Relaxed structures from a DFT study of CHF3 adsorbed on Ge(100)-(2×1), with one Cl on each dimer atom

They can include metastable forms and reference structures, such as a clean host or a free molecule. Learned potentials proposed many of the starting structures, and made any amorphous part.

A slab (CCl8F3Ge56H17), relaxed in r2SCAN+rVV10 with the first 32 atoms held:
85
Lattice="11.3135 0 0 0 11.3135 0 0 0 28" pbc="T T F"
H 3.676 0.848 5.005
H 9.331 0.846 5
H 4.809 1.98 5.005
H 10.467 1.982 5
H 0.846 3.675 5
H 6.505 3.676 5.005
H 1.982 4.811 5
H 7.637 4.809 5.005
H 3.675 6.503 5
H 9.333 6.505 5.005
H 4.811 7.639 5
H 10.465 7.637 5.005
H 0.848 9.333 5.005
H 6.503 9.331 5
H 1.98 10.465 5.005
H 7.639 10.467 5
Ge 2.828 0 5.937
Ge 8.485 0 5.937
Ge 0 2.828 5.937
Ge 5.657 2.828 5.937
Ge 2.828 5.657 5.937
Ge 8.485 5.657 5.937
Ge 0 8.485 5.937
Ge 5.657 8.485 5.937
Ge 1.414 1.414 7.351
Ge 7.071 1.414 7.351
Ge 4.243 4.243 7.351
Ge 9.899 4.243 7.351
Ge 1.414 7.071 7.351
Ge 7.071 7.071 7.351
Ge 4.243 9.899 7.351
Ge 9.899 9.899 7.351
Ge 11.294 0.019 8.757
Ge 2.809 2.848 8.757
Ge 8.504 2.809 8.757
Ge 0.019 5.638 8.757
Ge 5.638 5.676 8.757
Ge 2.848 8.466 8.757
Ge 8.466 8.505 8.757
Ge 5.676 11.294 8.757
Ge 4.242 1.414 10.093
Ge 7.071 4.242 10.093
Ge 9.899 7.071 10.093
Ge 1.414 9.899 10.093
Ge 9.899 1.414 10.242
Ge 1.414 4.242 10.241
Ge 4.243 7.071 10.242
Ge 7.071 9.899 10.242
Ge 2.829 0 11.466
Ge 5.657 2.827 11.467
Ge 8.485 5.657 11.466
Ge -0.001 8.486 11.467
Ge 8.485 0 11.696
Ge 0 2.829 11.695
Ge 2.828 5.657 11.695
Ge 5.657 8.486 11.696
Ge 1.478 1.351 13.007
Ge 7.009 1.477 13.009
Ge 4.306 4.18 13.008
Ge 9.837 4.306 13.007
Ge 7.135 7.009 13.008
Ge 1.351 7.135 13.007
Ge 9.963 9.837 13.009
Ge 4.181 9.964 13.009
Ge 5.136 0.522 14.264
Ge 3.352 2.305 14.26
Ge 7.965 3.35 14.262
Ge 6.182 5.133 14.257
Ge 10.79 6.18 14.259
Ge 9.007 7.964 14.264
Ge 2.305 9.01 14.258
Ge 0.522 10.794 14.263
Cl 5.651 0.001 16.284
Cl 2.82 2.819 16.282
Cl 8.483 2.834 16.282
Cl 5.666 5.642 16.285
Cl 11.306 5.649 16.281
Cl 2.814 8.492 16.285
Cl 8.486 8.479 16.284
Cl 0.005 11.312 16.282
H 2.853 5.665 17.393
C 2.772 5.571 18.477
F 1.816 4.69 18.804
F 3.929 5.148 19.002
F 2.463 6.75 19.031

A slab (CCl8F3Ge56H17), relaxed in r2SCAN+rVV10 with the first 32 atoms held:
85
Lattice="11.3135 0 0 0 11.3135 0 0 0 28" pbc="T T F"
H 3.676 0.848 5.005
H 9.331 0.846 5
H 4.809 1.98 5.005
H 10.467 1.982 5
H 0.846 3.675 5
H 6.505 3.676 5.005
H 1.982 4.811 5
H 7.637 4.809 5.005
H 3.675 6.503 5
H 9.333 6.505 5.005
H 4.811 7.639 5
H 10.465 7.637 5.005
H 0.848 9.333 5.005
H 6.503 9.331 5
H 1.98 10.465 5.005
H 7.639 10.467 5
Ge 2.828 0 5.937
Ge 8.485 0 5.937
Ge 0 2.828 5.937
Ge 5.657 2.828 5.937
Ge 2.828 5.657 5.937
Ge 8.485 5.657 5.937
Ge 0 8.485 5.937
Ge 5.657 8.485 5.937
Ge 1.414 1.414 7.351
Ge 7.071 1.414 7.351
Ge 4.243 4.243 7.351
Ge 9.899 4.243 7.351
Ge 1.414 7.071 7.351
Ge 7.071 7.071 7.351
Ge 4.243 9.899 7.351
Ge 9.899 9.899 7.351
Ge 11.294 0.019 8.757
Ge 2.808 2.848 8.756
Ge 8.505 2.809 8.757
Ge 0.019 5.638 8.758
Ge 5.638 5.677 8.757
Ge 2.848 8.466 8.757
Ge 8.466 8.504 8.757
Ge 5.676 11.294 8.758
Ge 4.24 1.413 10.091
Ge 7.071 4.243 10.092
Ge 9.899 7.072 10.094
Ge 1.414 9.899 10.093
Ge 9.9 1.414 10.242
Ge 1.415 4.243 10.242
Ge 4.242 7.071 10.242
Ge 7.071 9.898 10.242
Ge 2.828 -0.001 11.467
Ge 5.654 2.829 11.463
Ge 8.485 5.657 11.467
Ge -0.001 8.487 11.469
Ge 0.003 2.826 11.696
Ge 2.828 5.657 11.697
Ge 5.656 8.485 11.697
Ge 8.486 11.312 11.695
Ge 1.479 1.35 13.01
Ge 7.004 1.475 13
Ge 4.305 4.178 13.008
Ge 9.838 4.304 13.007
Ge 7.134 7.008 13.009
Ge 1.353 7.137 13.009
Ge 9.964 9.839 13.012
Ge 4.178 9.962 13.01
Ge 7.96 3.348 14.248
Ge 5.135 0.522 14.261
Ge 3.352 2.306 14.263
Ge 6.179 5.133 14.26
Ge 10.79 6.18 14.256
Ge 9.007 7.964 14.262
Ge 2.304 9.011 14.266
Ge 0.521 10.796 14.27
Cl -0.001 0.02 16.283
Cl 2.832 2.827 16.279
Cl 8.467 2.785 16.266
Cl 5.67 5.644 16.286
Cl 0.008 5.651 16.276
Cl 2.828 8.482 16.283
Cl 8.494 8.476 16.287
Cl 5.661 11.312 16.278
F 0.269 2.918 18.199
H 9.922 3.964 18.597
C 10.53 3.15 18.995
F 9.813 2.021 19.076
F 10.985 3.448 20.216
